Relaxed structures from a DFT study of the gas-phase abstraction Ru(PhEt)(chd) + H → Ru(cyclo[CH2CHCHCHCHCH])(PhEt) + H2; PhEt: ethylbenzene, chd: 1,3-cyclohexadiene

They can include metastable forms and fragments. Learned potentials proposed many of the starting structures.

The reactants' complex (14 C, 19 H and 1 Ru atoms, doublet), relaxed in ωB97X-D3(BJ):
34
pbc="F F F"
Ru 0.557 -0.011 -0.067
C -3.981 -0.154 -0.922
H -4.119 -1.238 -0.786
H -4.874 0.356 -0.528
H -3.929 0.041 -2.006
C -2.712 0.331 -0.216
H -2.598 1.42 -0.335
H -2.781 0.141 0.867
C -1.476 -0.352 -0.748
C -0.702 0.211 -1.813
H -0.961 1.19 -2.219
C 0.436 -0.496 -2.295
H 1.067 -0.028 -3.052
C 0.559 -1.92 -2.038
H 1.27 -2.518 -2.616
C -0.177 -2.474 -1.028
H -0.079 -3.531 -0.767
C -1.038 -1.609 -0.234
H -1.566 -2.027 0.626
C 2.623 -0.284 0.459
H 3.249 -0.944 -0.148
C 1.798 -0.799 1.494
H 1.768 -1.869 1.717
C 0.87 0.156 2.044
H 0.103 -0.248 2.715
C 1.402 1.533 2.421
H 1.965 1.465 3.37
H 0.55 2.205 2.61
C 2.294 2.092 1.294
H 3.311 2.308 1.672
H 1.892 3.044 0.916
C 2.38 1.099 0.141
H 2.866 1.478 -0.765
H 0.034 1.431 0.237
